Relaxed structures from a DFT study of interstitial H in amorphous InGaZnO4 (cooled at 3 K/ps)

They can include metastable forms and reference structures, such as a clean host or a free molecule. Learned potentials proposed many of the starting structures, and made any amorphous part.

A periodic cell (Ga24HIn24O96Zn24, charge +1), relaxed in r2SCAN:
169
Lattice="12.7998 0 0 0 12.7998 0 0 0 12.7998" pbc="T T T"
In 1.582 2.43 0.125
O 7.046 11.362 0.063
O 4.116 6.421 0.303
O 6.413 8.682 0.374
O 1.648 11.851 0.366
O 9.647 10.369 0.546
O 11.497 12.267 0.695
In 9.834 6.405 0.824
O 4.628 3.511 0.921
O 1.857 4.641 0.888
O 11.362 7.683 0.992
Ga 3.479 8.06 0.951
O 1.664 8.076 1.093
O 12.572 1.944 1.177
O 11.771 4.816 1.174
O 4.583 10.821 1.214
O 9.055 4.499 1.251
In 3.334 12.578 1.284
Ga 3.665 4.995 1.379
O 5.269 0.581 1.51
O 12.601 9.822 1.513
Ga 0.236 11.574 1.476
Zn 9.525 12.202 1.6
Ga 6.275 11.774 1.742
O 6.496 6.128 1.797
O 2.474 1.612 1.852
In 10.766 3.089 1.904
Ga 5.309 2.302 2.135
Ga 0.507 5.078 2.177
Ga 7.548 4.731 2.288
Zn 6.762 8.313 2.345
In 10.548 9.177 2.286
O 7.073 2.913 2.382
O 8.82 7.87 2.396
O 10.142 1.109 2.475
O 7.757 12.674 2.523
O 4.323 8.204 2.594
Ga 0.755 8.582 2.683
O 0.526 6.635 3.123
O 6.426 10.384 3.059
In 0.847 1.536 3.179
O 3.469 5.187 3.18
O 10.012 11.01 3.192
O 0.312 12.237 3.21
O 0.568 3.691 3.44
In 4.194 10.128 3.417
O 3.219 11.99 3.466
In 8.452 1.712 3.638
O 4.658 2.589 3.822
O 11.982 8.773 3.838
O 1.965 9.494 3.841
O 10.098 3.276 4.007
O 7.813 5.047 4.088
In 4.614 6.659 4.114
In 8.079 11.254 4.085
Zn 2.72 3.65 4.197
Zn 8.446 7.055 4.221
In 11.109 12.521 4.168
O 6.46 7.713 4.327
Zn 3.927 0.785 4.379
O 10.366 6.314 4.368
Ga 11.998 7.031 4.431
Zn 6.199 3.783 4.484
O 2.245 1.771 4.767
O 12.173 1.36 4.95
Zn 11.95 3.239 4.851
O 9.1 0.113 5.025
In 1.438 11.352 4.988
O 7.252 2.371 5.232
In 9.502 4.731 5.443
O 8.252 9.734 5.43
O 5.449 0.017 5.55
O 5.341 5.176 5.488
Zn 1.8 8.366 5.507
O 4.669 10.067 5.527
O 3.375 7.302 5.739
O 12.136 11.589 5.844
O 0.376 7.057 5.863
In 6.353 8.949 6.017
O 2.182 4.208 6.071
O 11.958 4.538 6.225
Ga 5.959 1.609 6.339
O 8.47 6.522 6.327
Ga 0.829 5.379 6.439
O 2.762 12.391 6.38
Ga 4.428 11.604 6.544
O 1.37 9.905 6.605
Zn 4.076 4.295 6.652
Zn 6.671 5.886 6.718
Zn 8.643 0.55 6.814
Zn 11.96 0.491 6.848
O 4.374 2.411 6.835
In 2.338 1.697 6.89
Zn 12.208 9.932 7.029
Ga 8.98 9.991 7.105
O 9.49 4.063 7.482
Ga 3.851 7.272 7.49
O 5.685 7.52 7.456
O 10.467 9.057 7.496
Zn 9.737 7.217 7.624
O 7.168 1.408 7.691
O 8.653 11.634 7.779
O 0.56 1.206 7.875
O 7.402 9.376 7.911
O 10.236 1.011 7.981
Zn 11.568 4.764 8.155
O 3.835 5.517 8.156
O 0.726 5.569 8.322
O 4.958 11.127 8.261
O 6.426 4.831 8.352
Zn 1.886 9.85 8.537
Ga 9.913 2.67 8.65
Zn 8.238 4.856 8.825
O 3.1 8.286 8.814
O 0.103 9.02 8.843
O 11.562 11.376 8.808
O 10.977 6.42 8.9
O 2.339 2.8 8.992
Zn 6.823 11.003 8.97
Zn 2.23 4.755 9.086
H 12.346 11.882 9.065
O 8.478 6.781 9.312
In 6.746 7.958 9.314
O 4.596 0.831 9.375
O 11.453 3.282 9.433
Zn 0.023 7.146 9.37
In 9.612 12.272 9.52
In 6.638 1.841 9.585
Ga 5.058 5.11 9.594
In 0.397 2.202 9.704
Ga 4.041 11.9 9.704
O 2.294 11.345 9.772
O 8.513 3.047 9.852
Ga 11.49 9.653 9.873
O 7.464 12.536 10.041
Ga 3.617 2.154 10.164
O 5.09 3.333 10.194
O 5.467 6.759 10.49
Ga 9.919 6.824 10.557
O 6.63 9.613 10.631
O 9.767 10.31 10.556
O 3.213 5.316 10.665
In 3.311 7.453 10.73
O 11.286 8.051 10.895
O 1.156 7.15 11.161
O 0.243 0.873 11.307
O 4.909 11.675 11.344
Zn 1.172 11.844 11.277
O 10.308 0.053 11.372
O 0.651 3.696 11.38
O 12.432 10.418 11.442
O 10.168 5.281 11.586
Ga 6.526 12.642 11.654
O 3.094 1.646 11.795
O 6.704 1.67 11.752
Zn 1.619 5.361 11.845
In 8.732 3.656 11.919
O 6.943 4.659 11.927
Zn 11.711 4.202 11.971
O 8.616 7.376 12.04
Zn 5.598 3.248 12.132
O 3.777 8.94 12.108
In 8.21 9.472 12.093
Ga 10.78 11.154 12.071
Ga 5.286 10.047 12.308
Ga 11.55 1.071 12.46
O 10.469 2.628 12.523
In 6.368 6.594 12.542
In 0.008 8.443 12.486

A periodic cell (Ga24HIn24O96Zn24, charge +1), relaxed in HSE06:
169
Lattice="12.7998 0 0 0 12.7998 0 0 0 12.7998" pbc="T T T"
In 1.569 2.425 0.129
O 7.024 11.356 0.062
O 4.124 6.411 0.326
O 6.417 8.678 0.364
O 1.643 11.866 0.384
O 9.636 10.37 0.539
O 11.487 12.275 0.693
In 9.806 6.436 0.819
O 4.651 3.511 0.929
O 1.867 4.634 0.896
O 11.348 7.687 0.982
Ga 3.473 8.045 0.961
O 1.66 8.091 1.097
O 12.562 1.944 1.168
O 9.072 4.521 1.247
O 11.78 4.795 1.192
O 4.573 10.826 1.218
In 3.318 12.568 1.331
Ga 3.671 4.98 1.387
O 12.594 9.826 1.514
Ga 0.222 11.578 1.476
O 5.248 0.575 1.552
Zn 9.531 12.216 1.603
Ga 6.271 11.782 1.742
O 6.546 6.143 1.772
O 2.448 1.6 1.853
In 10.754 3.086 1.899
Ga 5.315 2.301 2.143
Ga 0.514 5.065 2.18
Ga 7.564 4.731 2.281
Zn 6.77 8.293 2.339
In 10.551 9.185 2.276
O 7.075 2.92 2.399
O 8.835 7.878 2.402
O 10.131 1.125 2.484
O 7.758 12.675 2.519
O 4.305 8.207 2.607
Ga 0.748 8.586 2.683
O 0.515 6.63 3.107
O 6.423 10.397 3.053
In 0.84 1.533 3.185
O 3.485 5.194 3.182
O 10.02 11.016 3.188
O 0.306 12.242 3.21
O 0.58 3.68 3.439
In 4.204 10.128 3.419
O 3.219 11.973 3.475
In 8.453 1.71 3.649
O 4.649 2.589 3.818
O 11.971 8.759 3.817
O 1.948 9.498 3.846
O 10.092 3.287 4.005
O 7.816 5.043 4.08
In 4.596 6.669 4.134
In 8.086 11.255 4.064
Zn 2.714 3.649 4.198
Zn 8.448 7.044 4.223
In 11.106 12.519 4.175
O 6.448 7.708 4.331
Zn 3.918 0.785 4.382
O 10.368 6.311 4.398
Ga 11.997 7.025 4.418
Zn 6.199 3.781 4.478
O 2.231 1.764 4.774
Zn 11.945 3.249 4.839
O 12.155 1.365 4.936
O 9.094 0.107 5.022
In 1.427 11.339 4.993
O 7.237 2.357 5.227
In 9.496 4.73 5.442
O 8.219 9.763 5.423
O 5.336 5.174 5.481
Zn 1.793 8.367 5.509
O 4.683 10.074 5.517
O 5.428 0.026 5.558
O 0.381 7.045 5.838
O 3.384 7.325 5.752
O 12.145 11.605 5.838
In 6.347 8.949 6.011
O 2.19 4.23 6.061
O 11.972 4.528 6.229
Ga 5.95 1.607 6.345
O 8.47 6.499 6.331
Ga 0.829 5.379 6.438
O 2.752 12.377 6.372
Ga 4.422 11.602 6.538
O 1.357 9.905 6.607
Zn 4.075 4.293 6.653
Zn 6.657 5.896 6.712
Zn 8.637 0.535 6.824
Zn 11.97 0.516 6.839
O 4.36 2.403 6.832
In 2.342 1.677 6.886
Zn 12.196 9.935 7.029
Ga 8.968 9.991 7.087
O 10.454 9.051 7.421
O 9.495 4.048 7.47
Ga 3.859 7.276 7.5
O 5.687 7.533 7.459
Zn 9.746 7.22 7.614
O 7.156 1.413 7.696
O 8.661 11.622 7.788
O 0.573 1.221 7.872
O 7.401 9.363 7.894
O 10.226 1.006 7.988
Zn 11.582 4.762 8.156
O 3.846 5.522 8.155
O 0.735 5.581 8.317
O 4.954 11.141 8.254
O 6.432 4.855 8.355
Zn 1.878 9.846 8.54
Ga 9.915 2.666 8.649
Zn 8.246 4.855 8.8
O 3.102 8.283 8.822
O 0.092 9.025 8.848
O 11.562 11.369 8.819
O 10.978 6.416 8.898
O 2.338 2.803 9.002
Zn 6.822 10.983 8.971
Zn 2.241 4.758 9.074
H 12.339 11.886 9.054
O 8.49 6.782 9.314
In 6.765 7.949 9.307
O 4.594 0.831 9.401
O 11.466 3.265 9.407
Zn 0.02 7.149 9.377
In 9.616 12.258 9.522
In 6.642 1.829 9.593
Ga 5.066 5.118 9.593
In 0.406 2.207 9.708
Ga 4.038 11.897 9.7
O 2.295 11.347 9.777
O 8.518 3.049 9.853
Ga 11.515 9.663 9.905
O 7.473 12.525 10.035
Ga 3.623 2.168 10.168
O 5.097 3.342 10.19
O 5.479 6.762 10.49
Ga 9.932 6.828 10.55
O 6.669 9.595 10.614
O 9.786 10.307 10.561
O 3.219 5.341 10.655
In 3.311 7.461 10.727
O 11.302 8.045 10.893
O 1.166 7.155 11.178
O 0.231 0.876 11.293
O 4.919 11.636 11.322
Zn 1.179 11.851 11.29
O 10.311 0.047 11.364
O 0.648 3.699 11.389
O 12.434 10.415 11.468
O 10.184 5.295 11.588
Ga 6.517 12.615 11.632
O 6.667 1.637 11.733
O 3.073 1.68 11.789
Zn 1.641 5.353 11.845
In 8.761 3.698 11.898
O 6.96 4.656 11.946
Zn 11.72 4.205 12.017
O 8.624 7.384 12.035
Zn 5.616 3.242 12.13
O 3.79 8.915 12.12
In 8.208 9.468 12.088
Ga 10.775 11.155 12.075
Ga 5.28 10.044 12.334
Ga 11.544 1.075 12.45
O 10.455 2.629 12.524
In 6.361 6.593 12.533
In 0.008 8.432 12.495

A periodic cell (Ga24HIn24O96Zn24, charge -1), relaxed in r2SCAN:
169
Lattice="12.7998 0 0 0 12.7998 0 0 0 12.7998" pbc="T T T"
In 1.552 2.405 0.072
O 7.068 11.379 0.076
O 4.129 6.415 0.292
O 1.66 11.857 0.337
O 6.419 8.69 0.363
O 9.637 10.404 0.622
O 11.532 12.281 0.739
O 4.639 3.518 0.899
O 1.864 4.652 0.876
In 9.822 6.46 0.87
Ga 3.482 8.048 0.941
O 11.358 7.729 0.987
O 1.666 8.068 1.074
O 12.544 1.991 1.167
O 11.77 4.848 1.185
O 4.599 10.818 1.201
O 9.04 4.559 1.264
In 3.354 12.57 1.262
Ga 3.669 4.99 1.373
O 5.29 0.574 1.518
O 12.619 9.824 1.507
Ga 0.272 11.572 1.487
Zn 9.502 12.218 1.687
O 2.448 1.592 1.8
O 6.519 6.178 1.806
Ga 6.301 11.743 1.777
In 10.725 3.135 1.894
Ga 5.34 2.312 2.109
Ga 0.519 5.089 2.171
O 9.953 1.228 2.274
Ga 7.554 4.776 2.342
In 10.557 9.24 2.309
O 7.081 2.942 2.365
O 8.85 7.91 2.426
Zn 6.805 8.3 2.37
O 4.311 8.193 2.585
Ga 0.758 8.585 2.665
O 7.716 12.604 2.667
O 6.437 10.298 3.04
In 0.827 1.532 3.123
O 0.522 6.658 3.114
O 3.478 5.219 3.167
O 0.346 12.16 3.242
O 10.023 11.057 3.277
O 0.633 3.739 3.441
In 4.2 10.123 3.398
O 3.23 11.989 3.433
In 8.437 1.697 3.647
O 4.633 2.63 3.768
O 11.995 8.798 3.845
O 1.974 9.482 3.816
O 10.088 3.304 4.005
O 7.752 5.035 4.139
In 4.646 6.676 4.115
Zn 2.668 3.684 4.168
Zn 3.899 0.831 4.3
In 8.056 11.19 4.26
O 10.362 6.368 4.384
Ga 12.006 7.052 4.429
Zn 8.612 7.42 4.43
O 6.459 7.757 4.397
In 11.161 12.467 4.352
Zn 6.176 3.773 4.488
O 12.191 1.404 4.648
O 2.241 1.782 4.736
Zn 11.948 3.231 4.866
In 1.452 11.332 4.988
O 9.174 0.163 5.056
O 7.192 2.326 5.218
O 8.606 9.348 5.313
In 9.458 4.759 5.404
O 5.268 0.086 5.535
O 5.322 5.178 5.488
Zn 1.845 8.354 5.466
O 4.494 10.035 5.53
O 3.345 7.223 5.731
H 6.901 11.106 5.747
O 0.376 7.084 5.865
In 6.377 9.15 5.973
O 12.191 11.532 5.95
O 2.165 4.207 6.072
O 11.97 4.56 6.2
Ga 5.906 1.6 6.348
Ga 0.834 5.402 6.436
O 8.51 6.489 6.376
O 2.662 12.375 6.448
Ga 4.353 11.607 6.521
Zn 4.054 4.316 6.646
Zn 6.655 5.986 6.643
O 1.415 9.857 6.597
In 2.28 1.71 6.844
Zn 8.674 0.518 6.85
O 4.34 2.438 6.868
Zn 12.276 9.764 7.037
Ga 9.075 9.905 7.035
O 5.688 7.62 7.396
O 9.509 4.034 7.465
Ga 3.874 7.311 7.465
O 10.54 8.976 7.541
Zn 12.056 12.688 7.55
O 7.135 1.342 7.674
Zn 9.766 7.182 7.664
O 8.717 11.553 7.727
O 0.475 1.296 7.826
O 7.478 9.355 7.868
O 10.168 0.978 8.125
Zn 11.567 4.741 8.126
O 3.841 5.554 8.149
O 4.973 11.142 8.226
O 6.444 4.936 8.312
O 0.729 5.584 8.317
Zn 1.915 9.882 8.539
Ga 9.905 2.667 8.685
Zn 8.257 4.886 8.762
O 3.138 8.316 8.808
O 10.989 6.372 8.938
O 0.168 9.023 8.876
Zn 6.878 11.017 8.859
O 11.513 11.386 8.886
O 2.32 2.809 8.973
Zn 2.238 4.769 9.073
O 8.491 6.802 9.337
In 6.751 7.977 9.274
O 4.615 0.832 9.371
Zn 0.003 7.154 9.392
O 11.441 3.306 9.455
In 6.662 1.826 9.573
Ga 5.082 5.136 9.564
In 9.634 12.202 9.555
In 0.379 2.211 9.7
Ga 4.071 11.898 9.693
O 8.483 3.096 9.85
Ga 11.532 9.753 9.845
O 2.32 11.365 9.776
O 7.475 12.513 10.018
Ga 3.63 2.175 10.111
O 5.113 3.351 10.137
O 5.476 6.78 10.474
Ga 9.93 6.865 10.579
O 6.634 9.619 10.608
O 3.225 5.322 10.652
In 3.32 7.458 10.708
O 9.747 10.299 10.666
O 11.312 8.094 10.848
O 1.169 7.155 11.161
Zn 1.112 11.862 11.232
O 4.919 11.672 11.343
O 10.272 0.06 11.445
O 0.248 0.928 11.352
O 0.653 3.728 11.361
O 12.432 10.436 11.481
O 10.178 5.331 11.612
Ga 6.542 12.625 11.64
O 6.678 1.656 11.726
O 3.131 1.721 11.765
Zn 1.639 5.37 11.843
In 8.736 3.722 11.915
O 6.922 4.673 11.924
Zn 11.716 4.234 11.967
Zn 5.579 3.245 12.092
O 8.628 7.406 12.063
O 3.781 8.935 12.101
In 8.217 9.502 12.101
Ga 10.777 11.171 12.133
Ga 5.295 10.038 12.294
Ga 11.507 1.088 12.496
O 10.473 2.689 12.475
In 6.374 6.613 12.539
In 0.006 8.461 12.468

A periodic cell (Ga24HIn24O96Zn24, charge -1), relaxed in HSE06:
169
Lattice="12.7998 0 0 0 12.7998 0 0 0 12.7998" pbc="T T T"
In 1.536 2.396 0.077
O 7.053 11.381 0.079
O 4.133 6.409 0.307
O 6.423 8.697 0.342
O 1.656 11.864 0.364
O 9.626 10.409 0.619
O 11.523 12.292 0.749
O 4.645 3.515 0.897
O 1.87 4.65 0.883
In 9.788 6.496 0.861
Ga 3.472 8.034 0.949
O 11.342 7.735 0.974
O 1.66 8.088 1.075
O 12.529 1.995 1.163
O 11.779 4.833 1.202
O 4.59 10.826 1.206
O 9.049 4.586 1.256
In 3.336 12.56 1.312
Ga 3.673 4.981 1.376
O 12.608 9.826 1.509
Ga 0.257 11.573 1.497
O 5.267 0.571 1.554
Zn 9.496 12.236 1.694
O 2.419 1.579 1.804
O 6.563 6.201 1.773
Ga 6.294 11.751 1.78
In 10.704 3.146 1.883
Ga 5.322 2.314 2.119
O 9.858 1.288 2.193
Ga 0.527 5.077 2.175
Ga 7.564 4.788 2.333
In 10.556 9.251 2.299
O 7.048 2.971 2.401
O 8.865 7.919 2.426
Zn 6.811 8.294 2.364
O 4.29 8.195 2.594
Ga 0.75 8.59 2.665
O 7.705 12.6 2.682
O 6.429 10.3 3.031
In 0.812 1.526 3.125
O 0.509 6.656 3.095
O 3.498 5.222 3.165
O 10.025 11.068 3.275
O 0.352 12.148 3.255
O 0.647 3.731 3.441
In 4.213 10.114 3.404
O 3.237 11.967 3.447
In 8.432 1.698 3.649
O 4.6 2.623 3.77
O 11.98 8.786 3.826
O 1.96 9.48 3.824
O 10.075 3.316 3.995
O 7.756 5.048 4.128
In 4.626 6.681 4.133
Zn 2.666 3.67 4.171
Zn 3.882 0.824 4.322
In 8.047 11.196 4.253
O 10.365 6.366 4.42
Ga 12.006 7.047 4.416
Zn 8.615 7.413 4.432
O 6.439 7.749 4.393
In 11.165 12.434 4.382
Zn 6.175 3.77 4.466
O 12.13 1.406 4.575
O 2.207 1.758 4.755
Zn 11.937 3.236 4.845
In 1.458 11.318 4.993
O 9.181 0.165 5.05
O 7.18 2.32 5.208
O 8.584 9.352 5.294
In 9.443 4.756 5.396
O 5.266 0.09 5.545
O 5.32 5.171 5.477
Zn 1.834 8.349 5.472
O 4.527 10.038 5.522
O 3.357 7.246 5.745
H 6.918 11.126 5.744
O 0.382 7.064 5.839
In 6.384 9.135 5.962
O 12.211 11.55 5.964
O 2.181 4.224 6.06
O 11.994 4.536 6.206
Ga 5.906 1.6 6.352
Ga 0.838 5.393 6.431
O 8.505 6.469 6.382
O 2.675 12.357 6.435
Ga 4.368 11.6 6.517
Zn 4.06 4.308 6.646
Zn 6.642 5.984 6.639
O 1.408 9.856 6.602
Zn 8.668 0.499 6.857
In 2.291 1.68 6.852
O 4.33 2.423 6.864
Ga 9.062 9.902 7.015
Zn 12.27 9.776 7.056
O 9.516 4.021 7.45
O 5.692 7.621 7.402
Ga 3.885 7.309 7.476
O 10.53 8.969 7.476
Zn 12.06 12.696 7.578
O 7.134 1.362 7.678
Zn 9.775 7.181 7.653
O 8.723 11.539 7.734
O 7.474 9.341 7.84
O 0.514 1.273 7.858
O 10.16 0.968 8.135
Zn 11.581 4.741 8.123
O 3.855 5.553 8.148
O 4.973 11.154 8.226
O 6.448 4.948 8.318
O 0.742 5.596 8.307
Zn 1.916 9.876 8.546
Ga 9.911 2.663 8.678
Zn 8.265 4.881 8.736
O 3.142 8.309 8.815
O 10.995 6.371 8.934
O 0.162 9.031 8.885
Zn 6.879 10.989 8.872
O 11.504 11.371 8.887
O 2.325 2.815 8.987
Zn 2.249 4.773 9.061
O 8.505 6.8 9.334
In 6.772 7.964 9.263
O 4.616 0.835 9.398
O 11.461 3.285 9.417
Zn 0.007 7.159 9.395
In 6.667 1.819 9.579
Ga 5.089 5.142 9.565
In 9.636 12.191 9.559
In 0.395 2.218 9.714
Ga 4.071 11.898 9.691
O 8.493 3.097 9.847
O 2.326 11.365 9.787
Ga 11.552 9.766 9.877
O 7.487 12.507 10.013
Ga 3.637 2.188 10.123
O 5.119 3.359 10.142
O 5.489 6.784 10.472
O 3.231 5.349 10.642
Ga 9.942 6.871 10.569
O 6.684 9.605 10.574
In 3.321 7.467 10.708
O 9.761 10.303 10.678
O 11.321 8.096 10.846
O 1.176 7.161 11.176
O 4.937 11.634 11.32
Zn 1.124 11.87 11.254
O 10.282 0.055 11.44
O 0.239 0.935 11.352
O 0.653 3.733 11.371
O 12.434 10.437 11.505
O 10.194 5.351 11.612
Ga 6.541 12.604 11.62
O 6.652 1.63 11.708
O 3.1 1.738 11.759
Zn 1.661 5.365 11.844
In 8.767 3.762 11.889
O 6.945 4.676 11.937
Zn 11.728 4.245 12.013
Zn 5.609 3.246 12.097
O 8.63 7.42 12.052
O 3.79 8.916 12.112
In 8.217 9.508 12.088
Ga 10.775 11.177 12.145
Ga 5.282 10.041 12.327
Ga 11.497 1.097 12.493
O 10.472 2.704 12.455
In 6.371 6.619 12.525
In 0.001 8.453 12.476

A periodic cell (Ga24HIn24O96Zn24, charge +1), relaxed in r2SCAN:
169
Lattice="12.7998 0 0 0 12.7998 0 0 0 12.7998" pbc="T T T"
O 7.08 11.375 0.048
In 1.56 2.423 0.112
O 4.132 6.394 0.301
O 1.658 11.825 0.345
O 6.42 8.682 0.375
O 9.643 10.372 0.651
In 9.831 6.445 0.841
O 11.548 12.255 0.772
O 4.633 3.5 0.897
O 1.87 4.64 0.889
Ga 3.475 8.026 0.929
O 11.361 7.714 1.014
O 1.661 8.007 1.087
In 3.388 12.608 1.108
O 12.572 1.953 1.21
O 11.8 4.83 1.198
O 4.614 10.827 1.182
O 9.087 4.532 1.268
O 5.308 0.584 1.447
Ga 3.675 4.976 1.381
O 12.636 9.8 1.538
Ga 0.292 11.545 1.516
Zn 9.528 12.211 1.634
Ga 6.31 11.775 1.721
O 2.49 1.579 1.811
O 6.524 6.143 1.791
In 10.784 3.114 1.935
Ga 5.363 2.3 2.089
Ga 0.536 5.088 2.193
O 7.124 2.907 2.312
Ga 7.559 4.735 2.277
Zn 6.793 8.289 2.341
In 10.561 9.214 2.34
O 8.838 7.881 2.433
O 10.117 1.136 2.474
O 4.351 8.186 2.554
O 7.749 12.69 2.554
Ga 0.767 8.548 2.678
O 6.47 10.378 3.031
In 0.896 1.528 3.152
O 3.469 5.19 3.178
O 0.526 6.638 3.165
In 4.289 10.121 3.339
O 10.047 11.064 3.272
O 0.367 12.139 3.295
O 3.318 11.996 3.425
O 0.638 3.717 3.454
In 8.432 1.746 3.653
O 4.715 2.605 3.767
O 2.045 9.448 3.779
O 12.004 8.783 3.875
O 10.122 3.264 4.045
O 7.803 5.035 4.078
In 4.588 6.676 4.113
In 8.085 11.289 4.118
Zn 2.659 3.69 4.199
Zn 8.43 7.04 4.243
In 11.095 12.666 4.174
Zn 4.008 0.827 4.318
O 6.439 7.71 4.331
O 10.349 6.318 4.413
Zn 6.17 3.826 4.477
Ga 11.978 7.035 4.455
O 2.326 1.774 4.745
O 12.32 1.376 4.766
In 1.716 11.349 4.808
Zn 12.001 3.213 4.903
O 9.073 0.176 5.064
O 7.241 2.438 5.243
O 8.185 9.747 5.439
O 5.484 0.047 5.54
In 9.488 4.703 5.462
O 5.292 5.192 5.496
Zn 1.773 8.406 5.48
O 4.656 10.1 5.494
O 3.341 7.344 5.729
O 0.347 7.11 5.908
In 6.306 8.943 6.019
O 2.142 4.225 6.082
O 11.493 11.59 6.106
O 11.947 4.559 6.223
Ga 5.965 1.647 6.344
O 8.418 6.467 6.33
H 10.558 11.54 6.358
O 2.779 12.369 6.385
Ga 0.807 5.414 6.464
O 1.202 10.031 6.461
Ga 4.475 11.637 6.535
Zn 4.037 4.284 6.656
Zn 6.621 5.871 6.738
O 4.353 2.406 6.831
Zn 8.662 0.554 6.888
In 2.302 1.673 6.857
Zn 12.157 9.643 6.965
Ga 8.929 9.932 7.121
O 10.402 8.931 7.335
O 9.488 4.047 7.517
Ga 3.816 7.279 7.48
O 5.649 7.521 7.462
Zn 9.694 7.132 7.62
O 7.16 1.43 7.702
Zn 11.983 12.752 7.698
O 8.677 11.595 7.771
O 0.521 1.234 7.859
O 7.359 9.362 7.933
O 3.796 5.528 8.146
O 10.155 0.981 8.176
Zn 11.557 4.749 8.165
O 0.703 5.586 8.342
O 4.952 11.131 8.255
O 6.392 4.828 8.376
Zn 1.821 9.929 8.478
Ga 9.9 2.676 8.726
Zn 8.21 4.854 8.846
O 3.044 8.338 8.759
O 0.091 9.031 8.793
O 10.951 6.404 8.906
O 2.329 2.787 9.004
Zn 6.803 10.992 8.981
O 11.448 11.39 8.958
Zn 2.199 4.74 9.09
O 8.459 6.78 9.331
In 6.725 7.949 9.332
O 4.595 0.83 9.374
Zn 12.774 7.166 9.396
O 11.454 3.297 9.473
In 6.629 1.855 9.594
Ga 5.009 5.117 9.6
In 9.574 12.209 9.629
In 0.39 2.2 9.723
Ga 4.028 11.903 9.702
O 2.278 11.365 9.75
O 8.489 3.086 9.898
Ga 11.537 9.766 9.889
O 7.435 12.524 10.035
Ga 3.606 2.133 10.179
O 5.055 3.339 10.21
O 5.432 6.769 10.489
O 3.196 5.348 10.645
Ga 9.923 6.858 10.563
O 6.59 9.612 10.648
In 3.272 7.493 10.674
O 9.721 10.28 10.697
O 11.319 8.084 10.842
O 1.15 7.163 11.157
Zn 1.103 11.865 11.24
O 0.214 0.9 11.349
O 0.673 3.713 11.383
O 4.882 11.682 11.358
O 10.227 0.037 11.527
O 12.434 10.418 11.505
O 10.201 5.323 11.607
O 6.678 1.666 11.74
Ga 6.51 12.643 11.654
O 3.066 1.569 11.796
In 8.768 3.705 11.946
O 6.963 4.683 11.935
Zn 1.635 5.384 11.862
Zn 11.733 4.221 11.994
O 8.632 7.398 12.047
Zn 5.63 3.275 12.121
O 3.771 8.925 12.098
In 8.216 9.49 12.124
Ga 10.778 11.142 12.161
Ga 5.292 10.024 12.276
Ga 11.523 1.061 12.516
O 10.49 2.659 12.547
In 6.352 6.605 12.539
In 0.003 8.444 12.491
